Relaxed surfaces of RbFeTi3O8 (Cm)

Miller indices refer to the conventional cell with roughly a = 14.5 Å, b = 3.0 Å, c = 10.3 Å, beta = 134.7°. A slab's termination, or an adsorbate's site, needn't be the most stable one. Unless it was free, the lattice is the bulk crystal's, which may come from another functional.

A (010) slab (10 Fe, 80 O, 10 Rb and 30 Ti atoms), relaxed in r2SCAN+U with the first 52 atoms held:
130
Lattice="10.1499 0 0 0.2487 20.3397 0 0 0 23.4233" pbc="T T F"
O 3.419 0.402 9.79
Fe 6.753 1.526 9.79
O 3.521 2.971 9.79
Ti 1.591 3.405 9.79
O 9.803 3.376 9.79
O 7.239 3.561 9.79
O 3.12 6.693 9.79
Ti 8.745 6.719 9.79
O 0.457 6.805 9.79
O 6.755 7.169 9.79
Ti 3.482 8.554 9.79
O 6.887 9.719 9.79
Rb 10.258 10.164 9.79
O 3.543 10.572 9.79
Fe 6.878 11.696 9.79
O 3.645 13.141 9.79
O 9.927 13.546 9.79
Ti 1.716 13.575 9.79
O 7.363 13.731 9.79
O 3.244 16.863 9.79
Ti 8.87 16.889 9.79
O 0.581 16.975 9.79
O 6.879 17.339 9.79
Ti 3.607 18.724 9.79
O 7.011 19.889 9.79
Rb 10.382 20.334 9.79
Ti 3.608 1.634 11.294
O 8.133 1.608 11.294
O 5.47 1.72 11.294
O 1.618 2.084 11.294
Ti 8.495 3.469 11.294
O 1.75 4.634 11.294
Rb 5.121 5.079 11.295
O 8.556 5.487 11.294
Fe 1.74 6.611 11.294
O 8.658 8.056 11.294
O 4.79 8.461 11.294
Ti 6.728 8.49 11.294
O 2.226 8.646 11.294
Ti 3.733 11.804 11.294
O 8.257 11.778 11.294
O 5.594 11.89 11.294
O 1.742 12.254 11.294
Ti 8.62 13.639 11.294
O 1.874 14.804 11.294
Rb 5.245 15.249 11.295
O 8.68 15.657 11.294
Fe 1.865 16.781 11.294
O 8.782 18.226 11.294
O 4.914 18.631 11.294
Ti 6.853 18.659 11.294
O 2.351 18.816 11.294
Rb 0.811 9.775 6.444
Rb 0.921 19.95 6.46
O 0.43 6.907 6.641
O 0.552 17.074 6.64
O 7.688 3.285 6.713
O 7.045 7.209 6.665
O 7.815 13.456 6.712
O 7.168 17.377 6.666
O 7.016 9.917 6.809
O 7.147 20.085 6.809
Fe 6.96 1.532 6.992
Ti 8.797 6.821 7.021
Fe 7.085 11.702 6.991
Ti 8.919 16.988 7.022
Rb 5.112 5.456 7.857
Rb 5.233 15.638 7.862
O 5.397 1.864 8.04
O 5.523 12.037 8.038
O 1.863 1.945 8.088
Ti 6.651 8.576 8.092
O 1.99 12.109 8.079
Ti 6.774 18.745 8.092
O 8.642 5.441 8.264
Fe 1.623 6.707 8.314
O 8.759 8.078 8.329
O 8.765 15.61 8.266
Fe 1.747 16.877 8.313
O 8.883 18.247 8.329
Ti 8.438 3.502 8.369
O 4.904 8.495 8.362
O 2.183 8.555 8.376
Ti 8.563 13.671 8.369
O 2.307 18.724 8.375
O 5.026 18.668 8.363
O 8.216 1.575 8.461
Ti 3.557 1.668 8.504
O 8.34 11.744 8.461
Ti 3.682 11.839 8.504
O 1.761 4.712 8.579
O 1.887 14.879 8.578
O 3.346 0.357 12.528
O 3.47 10.526 12.528
Ti 1.659 3.375 12.581
O 7.159 3.593 12.632
Ti 1.783 13.546 12.581
O 7.282 13.763 12.631
Fe 6.779 1.514 12.755
O 0.351 6.747 12.789
O 3.094 6.817 12.765
O 6.645 7.154 12.752
Ti 3.65 8.509 12.751
O 6.857 9.757 12.812
Fe 6.903 11.684 12.755
O 0.475 16.913 12.789
O 3.22 16.986 12.764
O 6.769 17.323 12.752
Ti 3.774 18.679 12.751
O 6.982 19.926 12.812
O 3.336 3.073 12.87
O 3.459 13.241 12.871
O 9.791 3.247 12.974
Ti 8.784 6.68 13.018
O 9.915 13.415 12.974
Ti 8.908 16.85 13.019
Rb 10.238 9.798 13.233
Rb 10.366 19.958 13.229
Ti 8.305 3.546 14.075
Ti 6.605 8.394 14.059
Ti 8.429 13.714 14.073
Ti 6.729 18.563 14.059
O 4.802 8.553 14.315
O 4.925 18.724 14.315
O 8.403 5.289 14.373
O 8.385 8.015 14.394
O 8.526 15.458 14.371
O 8.508 18.185 14.395
O 7.538 1.91 14.482
O 7.662 12.08 14.482

A (010) slab (10 Fe, 80 O, 10 Rb and 30 Ti atoms), relaxed in r2SCAN+U with the first 38 atoms held:
130
Lattice="10.1499 0 0 0.2487 20.3397 0 0 0 23.4233" pbc="T T F"
O 7.538 1.91 6.443
O 7.662 12.08 6.442
O 8.385 8.015 6.531
O 8.508 18.185 6.53
O 8.403 5.289 6.552
O 4.802 8.553 6.61
O 8.526 15.458 6.554
O 4.925 18.724 6.61
Ti 8.305 3.546 6.85
Ti 6.605 8.394 6.866
Ti 8.429 13.714 6.851
Ti 6.729 18.563 6.866
Rb 10.238 9.798 7.692
Rb 10.366 19.958 7.695
Ti 8.784 6.68 7.907
Ti 8.908 16.85 7.906
O 9.791 3.247 7.951
O 9.915 13.415 7.951
O 3.336 3.073 8.055
O 0.351 6.747 8.136
O 6.857 9.757 8.113
O 3.459 13.241 8.054
O 0.475 16.913 8.136
O 6.982 19.926 8.113
Fe 6.779 1.514 8.17
O 3.094 6.817 8.16
O 6.645 7.154 8.173
Ti 3.65 8.509 8.174
Fe 6.903 11.684 8.17
O 3.22 16.986 8.161
O 6.769 17.323 8.173
Ti 3.774 18.679 8.174
Ti 1.659 3.375 8.344
O 7.159 3.593 8.292
Ti 1.783 13.546 8.344
O 7.282 13.763 8.294
O 3.346 0.357 8.396
O 3.47 10.526 8.397
Rb 5.014 5.107 9.331
Rb 5.138 15.276 9.332
Ti 3.584 1.647 9.457
O 8.226 1.579 9.529
Fe 1.739 6.738 9.535
O 8.607 8.066 9.532
O 8.35 11.749 9.53
Ti 3.708 11.816 9.457
Fe 1.864 16.907 9.534
O 8.732 18.235 9.53
O 5.494 1.793 9.589
O 1.592 2.084 9.572
O 8.612 5.424 9.554
O 2.197 8.663 9.648
O 5.618 11.963 9.589
O 1.715 12.254 9.572
O 8.736 15.594 9.553
O 2.321 18.833 9.646
Ti 8.591 3.541 9.665
O 1.656 4.656 9.682
O 4.774 8.426 9.659
Ti 8.715 13.711 9.666
O 1.781 14.826 9.682
O 4.899 18.597 9.659
Ti 6.635 8.433 9.8
Ti 6.76 18.603 9.799
Fe 6.891 1.417 10.891
Ti 8.704 6.804 10.879
Fe 7.015 11.586 10.892
Ti 8.829 16.973 10.878
Rb 0.069 0.081 11.048
Rb 0.194 10.25 11.047
O 3.51 0.485 11.126
O 7.183 3.578 11.06
O 0.391 6.882 11.074
O 6.777 7.096 11.062
O 3.634 10.654 11.126
O 7.307 13.748 11.061
O 0.516 17.052 11.073
O 6.901 17.266 11.061
O 3.483 3.159 11.182
O 9.755 3.351 11.221
O 3.058 6.738 11.233
O 6.824 9.732 11.168
O 3.607 13.328 11.182
O 9.88 13.521 11.221
O 3.183 16.909 11.232
O 6.949 19.902 11.167
Ti 3.401 8.547 11.344
Ti 3.526 18.718 11.344
Ti 1.567 3.668 11.45
Ti 1.691 13.838 11.45
Ti 3.458 1.795 12.386
Ti 3.583 11.964 12.386
O 7.958 1.606 12.466
Ti 8.291 3.56 12.532
O 8.577 5.464 12.539
O 8.63 8.148 12.502
O 8.082 11.776 12.467
Ti 8.416 13.73 12.533
O 8.702 15.634 12.539
O 8.755 18.318 12.501
Fe 1.471 6.855 12.634
O 4.873 8.466 12.599
O 2.073 8.702 12.613
Fe 1.596 17.025 12.634
O 4.997 18.636 12.599
O 2.197 18.872 12.613
O 1.708 2.131 12.715
O 1.682 4.912 12.655
O 1.832 12.301 12.715
O 1.808 15.083 12.655
Rb 5.019 5.386 12.994
Ti 6.627 8.666 12.974
Rb 5.138 15.556 12.996
Ti 6.751 18.836 12.972
O 4.906 2.049 13.478
O 5.031 12.22 13.477
Ti 8.718 6.84 13.756
Ti 8.843 17.011 13.756
Fe 6.671 1.667 13.916
Fe 6.796 11.837 13.917
O 7.522 3.374 14.175
O 0.298 7.045 14.246
O 6.885 10.017 14.162
O 7.648 13.543 14.176
O 0.423 17.215 14.245
O 7.01 20.187 14.161
O 7.015 7.275 14.261
O 7.14 17.445 14.259
Rb 0.425 9.936 14.436
Rb 0.548 20.108 14.436

A (010) slab with H added as an adsorbate (10 Fe, 1 H, 80 O, 10 Rb and 30 Ti atoms, net moment 1 μB), relaxed in r2SCAN+U with the first 40 atoms held:
131
Lattice="10.1499 0 0 0.2487 20.3397 0 0 0 23.4233" pbc="T T F"
Rb 0.811 9.775 6.442
Rb 0.921 19.95 6.459
O 0.43 6.907 6.64
O 0.552 17.074 6.639
O 7.688 3.285 6.711
O 7.045 7.209 6.664
O 7.815 13.456 6.71
O 7.168 17.377 6.664
O 7.016 9.917 6.808
O 7.147 20.085 6.808
Fe 6.96 1.532 6.991
Ti 8.797 6.821 7.02
Fe 7.085 11.702 6.99
Ti 8.919 16.988 7.02
Rb 5.112 5.456 7.856
Rb 5.233 15.638 7.86
O 5.397 1.864 8.038
O 5.523 12.037 8.037
O 1.863 1.945 8.087
Ti 6.651 8.576 8.091
O 1.99 12.109 8.077
Ti 6.774 18.745 8.09
O 8.642 5.441 8.263
Fe 1.623 6.707 8.312
O 8.759 8.078 8.327
O 8.765 15.61 8.264
Fe 1.747 16.877 8.311
O 8.883 18.247 8.327
Ti 8.438 3.502 8.368
O 4.904 8.495 8.36
O 2.183 8.555 8.375
Ti 8.563 13.671 8.367
O 2.307 18.724 8.374
O 5.026 18.668 8.361
O 8.216 1.575 8.459
Ti 3.557 1.668 8.502
O 8.34 11.744 8.459
Ti 3.682 11.839 8.502
O 1.761 4.712 8.577
O 1.887 14.879 8.576
Ti 1.611 3.346 9.535
Ti 1.726 13.536 9.549
O 3.233 6.608 9.628
Ti 3.481 8.402 9.629
O 3.323 16.782 9.647
O 3.514 2.987 9.732
O 6.841 7.117 9.742
O 6.879 9.747 9.74
O 6.97 17.26 9.742
Ti 3.581 18.609 9.656
Fe 6.589 1.495 9.845
O 9.799 3.304 9.781
O 7.218 3.611 9.802
O 3.597 10.558 9.841
O 3.646 13.118 9.78
O 9.924 13.434 9.751
O 7.344 13.728 9.787
O 7.004 19.869 9.757
O 3.481 0.395 9.873
O 0.491 6.796 9.876
Rb 0.129 10.082 9.859
Fe 6.883 11.667 9.854
O 0.612 16.945 9.858
Rb 10.322 20.302 9.85
Ti 8.788 6.671 9.998
Ti 8.927 16.934 9.983
Ti 6.832 8.423 11.05
Ti 6.895 18.592 11.047
O 1.561 1.93 11.213
Ti 8.488 3.436 11.188
O 8.675 8.086 11.243
O 1.709 12.104 11.247
Ti 8.679 13.712 11.203
O 1.801 14.749 11.224
O 1.698 4.613 11.266
O 4.878 8.366 11.268
O 8.259 11.734 11.314
O 8.796 18.237 11.26
O 4.997 18.475 11.29
O 2.382 18.674 11.276
O 8.178 1.618 11.43
O 8.675 5.423 11.406
O 2.287 8.417 11.354
O 5.582 11.854 11.406
O 8.781 15.542 11.372
Rb 4.947 4.871 11.51
Fe 1.57 6.594 11.519
Ti 3.71 11.646 11.549
Fe 1.8 16.83 11.503
O 5.342 1.692 11.611
Rb 5.111 15.196 11.56
Ti 3.506 1.348 11.671
Ti 1.515 3.25 12.427
Ti 1.703 13.457 12.429
O 7.199 3.619 12.677
O 6.79 7.025 12.683
Ti 3.747 8.515 12.659
O 6.877 9.679 12.744
Fe 6.986 11.608 12.744
O 7.337 13.715 12.658
O 6.948 17.178 12.729
Ti 3.848 18.503 12.732
O 7.045 19.838 12.738
O 3.194 0.081 12.846
Fe 6.815 1.427 12.775
O 3.452 10.343 12.769
O 3.404 13.066 12.846
O 3.204 16.83 12.832
O 3.107 6.615 12.913
O 9.958 13.342 12.933
O 0.43 16.926 12.905
O 3.14 2.839 12.982
O 9.837 3.175 13.038
O 0.319 6.778 12.965
Ti 8.726 6.502 13.272
Ti 8.876 16.708 13.297
Rb 10.38 19.928 13.341
Rb 10.113 9.784 13.381
H 3.003 6.286 13.809
Ti 6.604 8.308 13.925
Ti 6.767 18.495 13.943
Ti 8.483 13.581 14.047
Ti 8.317 3.424 14.064
O 4.79 8.312 14.232
O 4.986 18.517 14.269
O 7.604 1.819 14.514
O 8.507 5.188 14.545
O 8.3 7.91 14.503
O 7.822 11.929 14.471
O 8.653 15.307 14.543
O 8.488 18.079 14.521

A (010) slab with H added as an adsorbate (10 Fe, 1 H, 80 O, 10 Rb and 30 Ti atoms, net moment 1 μB), relaxed in r2SCAN+U with the first 40 atoms held:
131
Lattice="10.1499 0 0 0.2487 20.3397 0 0 0 23.4233" pbc="T T F"
Rb 0.811 9.775 6.442
Rb 0.921 19.95 6.459
O 0.43 6.907 6.64
O 0.552 17.074 6.639
O 7.688 3.285 6.711
O 7.045 7.209 6.664
O 7.815 13.456 6.71
O 7.168 17.377 6.664
O 7.016 9.917 6.808
O 7.147 20.085 6.808
Fe 6.96 1.532 6.991
Ti 8.797 6.821 7.02
Fe 7.085 11.702 6.99
Ti 8.919 16.988 7.02
Rb 5.112 5.456 7.856
Rb 5.233 15.638 7.86
O 5.397 1.864 8.038
O 5.523 12.037 8.037
O 1.863 1.945 8.087
Ti 6.651 8.576 8.091
O 1.99 12.109 8.077
Ti 6.774 18.745 8.09
O 8.642 5.441 8.263
Fe 1.623 6.707 8.312
O 8.759 8.078 8.327
O 8.765 15.61 8.264
Fe 1.747 16.877 8.311
O 8.883 18.247 8.327
Ti 8.438 3.502 8.368
O 4.904 8.495 8.36
O 2.183 8.555 8.375
Ti 8.563 13.671 8.367
O 2.307 18.724 8.374
O 5.026 18.668 8.361
O 8.216 1.575 8.459
Ti 3.557 1.668 8.502
O 8.34 11.744 8.459
Ti 3.682 11.839 8.502
O 1.761 4.712 8.577
O 1.887 14.879 8.576
Ti 1.609 3.365 9.548
O 3.29 6.587 9.518
Ti 1.734 13.53 9.545
Ti 3.474 8.363 9.635
O 3.334 16.775 9.632
O 3.518 2.971 9.745
O 6.843 7.131 9.746
O 6.86 9.756 9.748
O 6.967 17.285 9.723
Ti 3.582 18.588 9.655
O 6.993 19.916 9.744
O 3.489 0.386 9.84
Fe 6.721 1.497 9.849
O 9.789 3.281 9.767
O 7.21 3.573 9.784
O 0.468 6.785 9.817
O 3.611 10.573 9.846
Fe 6.866 11.666 9.847
O 3.648 13.136 9.763
O 9.923 13.446 9.755
O 7.343 13.741 9.783
Rb 0.163 10.082 9.878
O 0.616 16.957 9.865
Rb 10.392 20.27 9.855
Ti 8.824 6.743 10.001
Ti 8.935 16.921 9.983
Ti 6.898 18.581 11.046
Ti 6.829 8.425 11.059
O 1.577 1.883 11.228
Ti 8.527 3.547 11.21
O 8.686 8.14 11.206
O 1.719 12.114 11.234
Ti 8.677 13.699 11.201
O 1.806 14.763 11.229
O 8.788 18.256 11.24
O 8.109 1.586 11.307
O 1.657 4.544 11.26
O 4.881 8.323 11.288
O 2.311 8.418 11.344
O 8.258 11.756 11.307
O 5.001 18.458 11.273
O 2.388 18.67 11.284
O 5.43 1.667 11.414
O 8.654 5.388 11.412
O 5.588 11.87 11.412
O 8.772 15.561 11.373
Fe 1.791 16.815 11.525
Ti 3.543 1.371 11.606
Rb 4.898 4.985 11.556
Fe 1.492 6.577 11.597
Ti 3.712 11.63 11.553
Rb 5.098 15.157 11.563
Ti 1.54 3.214 12.428
Ti 1.709 13.455 12.427
Ti 3.707 8.498 12.649
Fe 6.827 1.413 12.725
O 7.191 3.555 12.676
O 6.821 7.041 12.71
Fe 6.987 11.606 12.744
O 7.341 13.727 12.663
O 6.939 17.192 12.703
Ti 3.855 18.501 12.718
O 7.027 19.835 12.713
O 3.288 0.107 12.789
O 6.901 9.691 12.763
O 3.47 10.353 12.777
O 3.207 16.832 12.836
O 3.221 2.844 12.899
O 3.4 13.075 12.854
O 9.956 13.355 12.926
O 0.42 16.943 12.911
O 9.806 3.152 12.957
O 3.053 6.686 13.089
O 0.153 6.763 13.177
Ti 8.864 16.691 13.291
Rb 10.342 19.901 13.344
Ti 8.639 6.444 13.492
Rb 10.094 9.645 13.46
Ti 6.759 18.499 13.935
H 3.075 6.438 14.018
Ti 6.557 8.333 13.954
Ti 8.487 13.579 14.047
Ti 8.318 3.338 14.07
O 4.775 8.345 14.258
O 4.981 18.521 14.266
O 7.637 1.705 14.469
O 7.829 11.937 14.474
O 8.656 15.316 14.544
O 8.468 18.075 14.514
O 8.437 5.023 14.703
O 8.16 7.838 14.696

A (010) slab with H added as an adsorbate (10 Fe, 1 H, 80 O, 10 Rb and 30 Ti atoms, net moment 1 μB), relaxed in r2SCAN+U with the first 38 atoms held:
131
Lattice="10.1499 0 0 0.2487 20.3397 0 0 0 23.4233" pbc="T T F"
O 7.538 1.91 6.443
O 7.662 12.08 6.442
O 8.385 8.015 6.531
O 8.508 18.185 6.53
O 8.403 5.289 6.552
O 4.802 8.553 6.61
O 8.526 15.458 6.554
O 4.925 18.724 6.61
Ti 8.305 3.546 6.85
Ti 6.605 8.394 6.866
Ti 8.429 13.714 6.851
Ti 6.729 18.563 6.866
Rb 10.238 9.798 7.692
Rb 10.366 19.958 7.695
Ti 8.784 6.68 7.907
Ti 8.908 16.85 7.906
O 9.791 3.247 7.951
O 9.915 13.415 7.951
O 3.336 3.073 8.055
O 0.351 6.747 8.136
O 6.857 9.757 8.113
O 3.459 13.241 8.054
O 0.475 16.913 8.136
O 6.982 19.926 8.113
Fe 6.779 1.514 8.17
O 3.094 6.817 8.16
O 6.645 7.154 8.173
Ti 3.65 8.509 8.174
Fe 6.903 11.684 8.17
O 3.22 16.986 8.161
O 6.769 17.323 8.173
Ti 3.774 18.679 8.174
Ti 1.659 3.375 8.344
O 7.159 3.593 8.292
Ti 1.783 13.546 8.344
O 7.282 13.763 8.294
O 3.346 0.357 8.396
O 3.47 10.526 8.397
Rb 5.015 5.105 9.334
Rb 5.138 15.268 9.369
Ti 3.584 1.641 9.461
O 8.226 1.589 9.534
Fe 1.744 6.709 9.528
O 8.598 8.072 9.527
O 8.344 11.739 9.535
Ti 3.711 11.808 9.485
O 8.725 15.602 9.546
Fe 1.864 16.904 9.53
O 8.73 18.235 9.529
O 5.494 1.799 9.588
O 1.588 2.087 9.576
O 8.585 5.438 9.556
O 2.185 8.658 9.643
O 5.62 11.929 9.606
O 1.715 12.25 9.57
O 2.325 18.835 9.642
Ti 8.583 3.539 9.667
O 1.657 4.655 9.683
O 4.783 8.423 9.651
Ti 8.742 13.711 9.665
O 1.793 14.828 9.676
O 4.901 18.596 9.657
Ti 6.64 8.492 9.754
Ti 6.765 18.59 9.801
Fe 6.887 1.408 10.893
Ti 8.724 6.811 10.879
Fe 7.049 11.634 10.95
Ti 8.837 16.96 10.881
Rb 0.068 0.051 11.034
Rb 0.173 10.297 11.001
O 7.27 13.73 11.015
O 3.507 0.484 11.121
O 7.17 3.589 11.058
O 0.39 6.858 11.056
O 6.762 7.179 11.127
O 3.602 10.616 11.135
O 0.523 17.072 11.056
O 6.904 17.272 11.074
O 3.472 3.153 11.198
O 9.744 3.365 11.22
O 3.024 6.737 11.222
O 6.817 9.748 11.162
O 9.861 13.557 11.167
O 3.182 16.906 11.232
O 6.952 19.904 11.163
Ti 3.318 8.575 11.306
O 3.578 13.288 11.252
Ti 3.523 18.708 11.344
Ti 1.657 13.837 11.444
Ti 1.556 3.656 11.456
Ti 3.44 1.777 12.392
O 7.955 1.617 12.468
Ti 8.269 3.564 12.532
O 8.574 5.479 12.532
O 8.684 8.136 12.482
Ti 3.447 11.908 12.456
Ti 8.293 13.738 12.541
O 8.755 15.642 12.52
O 8.761 18.32 12.505
Fe 1.464 6.848 12.632
O 4.824 8.392 12.577
O 2.027 8.71 12.598
O 8.15 11.807 12.551
Fe 1.584 17.021 12.632
O 4.994 18.643 12.599
O 2.194 18.873 12.612
O 1.686 2.124 12.709
O 1.682 4.907 12.66
O 1.681 12.27 12.669
O 1.789 15.082 12.654
Ti 6.568 8.489 12.751
Rb 4.919 5.277 13.009
Ti 6.752 18.82 12.969
Rb 5.037 15.565 13.108
O 4.884 2.048 13.486
Ti 8.724 6.847 13.751
Fe 6.503 11.942 13.815
O 4.605 12.033 13.811
Ti 8.843 17 13.751
Fe 6.654 1.663 13.914
O 7.233 13.771 13.964
O 6.843 9.974 14.108
O 7.483 3.391 14.164
O 6.978 7.289 14.196
O 0.42 17.217 14.249
O 7.022 20.191 14.154
O 0.292 7.028 14.25
Rb 0.213 10.099 14.3
O 7.134 17.446 14.252
Rb 0.445 20.083 14.406
H 6.437 9.617 14.906

A (010) slab with H added as an adsorbate (10 Fe, 1 H, 80 O, 10 Rb and 30 Ti atoms, net moment 1 μB), relaxed in r2SCAN+U with the first 40 atoms held:
131
Lattice="10.1499 0 0 0.2487 20.3397 0 0 0 23.4233" pbc="T T F"
Rb 0.811 9.775 6.442
Rb 0.921 19.95 6.459
O 0.43 6.907 6.64
O 0.552 17.074 6.639
O 7.688 3.285 6.711
O 7.045 7.209 6.664
O 7.815 13.456 6.71
O 7.168 17.377 6.664
O 7.016 9.917 6.808
O 7.147 20.085 6.808
Fe 6.96 1.532 6.991
Ti 8.797 6.821 7.02
Fe 7.085 11.702 6.99
Ti 8.919 16.988 7.02
Rb 5.112 5.456 7.856
Rb 5.233 15.638 7.86
O 5.397 1.864 8.038
O 5.523 12.037 8.037
O 1.863 1.945 8.087
Ti 6.651 8.576 8.091
O 1.99 12.109 8.077
Ti 6.774 18.745 8.09
O 8.642 5.441 8.263
Fe 1.623 6.707 8.312
O 8.759 8.078 8.327
O 8.765 15.61 8.264
Fe 1.747 16.877 8.311
O 8.883 18.247 8.327
Ti 8.438 3.502 8.368
O 4.904 8.495 8.36
O 2.183 8.555 8.375
Ti 8.563 13.671 8.367
O 2.307 18.724 8.374
O 5.026 18.668 8.361
O 8.216 1.575 8.459
Ti 3.557 1.668 8.502
O 8.34 11.744 8.459
Ti 3.682 11.839 8.502
O 1.761 4.712 8.577
O 1.887 14.879 8.576
Ti 1.622 3.349 9.537
Ti 1.724 13.531 9.548
Ti 3.463 8.511 9.644
O 3.339 16.774 9.64
O 3.53 2.988 9.723
O 3.153 6.62 9.714
O 6.854 7.116 9.743
O 9.93 13.45 9.744
O 6.971 17.286 9.724
Ti 3.586 18.578 9.66
O 6.998 19.923 9.744
O 3.495 0.4 9.848
Fe 6.705 1.485 9.842
O 9.8 3.279 9.76
O 7.218 3.573 9.783
O 0.468 6.805 9.849
O 6.894 9.727 9.757
O 3.599 10.536 9.829
O 3.643 13.123 9.755
O 7.339 13.741 9.781
Rb 10.26 10.112 9.856
Fe 6.868 11.675 9.908
O 0.625 16.962 9.866
Rb 10.387 20.22 9.87
Ti 8.782 6.729 10
Ti 8.942 16.867 10.003
Ti 6.924 18.567 11.046
Ti 6.765 8.442 11.073
O 1.591 1.911 11.219
Ti 8.552 3.496 11.189
O 1.707 4.569 11.228
O 2.283 8.547 11.245
O 1.716 12.098 11.234
Ti 8.655 13.616 11.226
O 1.822 14.754 11.234
O 8.796 18.251 11.24
O 8.124 1.596 11.308
Fe 1.837 6.627 11.31
O 8.651 8.013 11.344
O 4.872 8.274 11.269
O 8.268 11.784 11.298
O 5.014 18.481 11.268
O 2.403 18.675 11.287
O 5.447 1.676 11.429
O 8.66 5.385 11.388
O 5.547 11.814 11.373
O 8.804 15.571 11.375
Fe 1.805 16.81 11.517
Ti 3.555 1.356 11.613
Rb 4.939 4.945 11.606
Ti 3.701 11.587 11.607
Rb 5.112 15.114 11.575
Ti 1.575 3.245 12.415
Ti 1.703 13.441 12.427
Fe 6.844 1.419 12.743
O 7.204 3.566 12.656
Ti 3.706 8.388 12.699
O 6.849 9.618 12.733
O 7.373 13.79 12.69
O 6.944 17.204 12.692
Ti 3.877 18.488 12.716
O 7.048 19.862 12.729
O 3.288 0.113 12.797
O 6.758 6.972 12.76
O 3.429 10.292 12.787
O 3.24 16.822 12.821
O 3.234 2.849 12.902
O 9.824 3.17 12.938
O 3.005 6.712 12.859
O 0.383 6.774 12.912
Fe 6.838 11.653 12.917
O 3.385 13.029 12.886
O 9.98 13.312 12.946
O 0.457 16.976 12.907
Ti 8.623 6.558 13.243
Rb 9.943 10.044 13.319
Ti 8.897 16.691 13.264
Rb 0.267 19.855 13.389
H 1.018 6.684 13.637
Ti 6.782 18.5 13.931
Ti 8.339 3.417 14.03
Ti 6.575 8.34 13.96
Ti 8.506 13.607 14.072
O 4.806 8.343 14.278
O 4.995 18.535 14.263
O 7.671 1.805 14.481
O 8.507 5.207 14.474
O 8.35 7.911 14.462
O 8.745 15.364 14.545
O 8.484 18.095 14.499
O 7.889 12.015 14.602

A (010) slab with H added as an adsorbate (10 Fe, 1 H, 80 O, 10 Rb and 30 Ti atoms, net moment 1 μB), relaxed in r2SCAN+U with the first 40 atoms held:
131
Lattice="10.1499 0 0 0.2487 20.3397 0 0 0 23.4233" pbc="T T F"
Rb 0.811 9.775 6.442
Rb 0.921 19.95 6.459
O 0.43 6.907 6.64
O 0.552 17.074 6.639
O 7.688 3.285 6.711
O 7.045 7.209 6.664
O 7.815 13.456 6.71
O 7.168 17.377 6.664
O 7.016 9.917 6.808
O 7.147 20.085 6.808
Fe 6.96 1.532 6.991
Ti 8.797 6.821 7.02
Fe 7.085 11.702 6.99
Ti 8.919 16.988 7.02
Rb 5.112 5.456 7.856
Rb 5.233 15.638 7.86
O 5.397 1.864 8.038
O 5.523 12.037 8.037
O 1.863 1.945 8.087
Ti 6.651 8.576 8.091
O 1.99 12.109 8.077
Ti 6.774 18.745 8.09
O 8.642 5.441 8.263
Fe 1.623 6.707 8.312
O 8.759 8.078 8.327
O 8.765 15.61 8.264
Fe 1.747 16.877 8.311
O 8.883 18.247 8.327
Ti 8.438 3.502 8.368
O 4.904 8.495 8.36
O 2.183 8.555 8.375
Ti 8.563 13.671 8.367
O 2.307 18.724 8.374
O 5.026 18.668 8.361
O 8.216 1.575 8.459
Ti 3.557 1.668 8.502
O 8.34 11.744 8.459
Ti 3.682 11.839 8.502
O 1.761 4.712 8.577
O 1.887 14.879 8.576
Ti 1.616 3.364 9.549
Ti 1.743 13.527 9.542
O 3.234 6.596 9.589
O 3.329 16.778 9.641
O 3.522 2.968 9.746
O 6.853 7.117 9.739
Ti 3.456 8.412 9.662
O 3.648 13.153 9.734
O 6.97 17.289 9.724
Ti 3.581 18.59 9.658
O 6.999 19.918 9.746
O 3.49 0.385 9.841
Fe 6.713 1.495 9.847
O 9.789 3.284 9.77
O 7.211 3.576 9.785
O 0.452 6.798 9.805
O 6.874 9.739 9.765
Rb 0.137 10.069 9.841
O 3.628 10.573 9.846
Fe 6.842 11.66 9.849
O 9.923 13.446 9.754
O 7.342 13.736 9.783
O 0.616 16.961 9.863
Rb 10.387 20.26 9.855
Ti 8.819 6.738 10.01
Ti 8.938 16.912 9.986
Ti 6.903 18.578 11.049
Ti 6.756 8.399 11.06
O 1.573 1.876 11.234
Ti 8.531 3.533 11.195
O 1.68 4.529 11.249
O 1.713 12.105 11.236
Ti 8.678 13.688 11.196
O 1.81 14.762 11.229
O 8.793 18.25 11.248
O 8.117 1.595 11.31
O 8.656 8.034 11.331
O 4.886 8.245 11.31
O 2.319 8.536 11.264
O 8.254 11.758 11.307
O 5.008 18.467 11.271
O 2.393 18.671 11.287
O 5.436 1.659 11.418
O 8.664 5.387 11.432
Fe 1.731 6.591 11.417
O 5.573 11.852 11.419
O 8.776 15.558 11.372
Fe 1.805 16.809 11.515
Ti 3.544 1.362 11.61
Rb 4.855 5.008 11.644
Ti 3.674 11.567 11.608
Rb 5.085 15.128 11.556
Ti 1.545 3.212 12.43
Ti 1.705 13.453 12.428
Fe 6.832 1.42 12.731
O 7.176 3.557 12.657
Ti 3.664 8.378 12.726
O 6.913 9.699 12.726
Fe 6.965 11.621 12.737
O 7.336 13.734 12.657
O 6.94 17.201 12.699
Ti 3.867 18.495 12.72
O 7.035 19.849 12.727
O 3.287 0.102 12.795
O 6.764 7.029 12.776
O 3.39 10.342 12.816
O 3.22 16.829 12.833
O 3.222 2.831 12.898
O 3.379 13.065 12.877
O 9.95 13.338 12.929
O 0.433 16.939 12.905
O 9.802 3.166 12.974
O 0.324 6.765 13.094
O 2.974 6.816 13.11
Ti 8.597 6.54 13.347
Rb 10.148 9.824 13.284
Ti 8.876 16.695 13.276
Rb 0.257 19.872 13.354
H 1.022 6.695 13.766
Ti 6.769 18.501 13.937
Ti 8.302 3.399 14.044
Ti 6.582 8.409 13.969
Ti 8.478 13.582 14.043
O 4.856 8.482 14.316
O 4.989 18.522 14.267
O 7.636 1.782 14.482
O 8.418 5.174 14.545
O 7.805 11.943 14.471
O 8.659 15.32 14.529
O 8.48 18.077 14.506
O 8.308 7.903 14.552
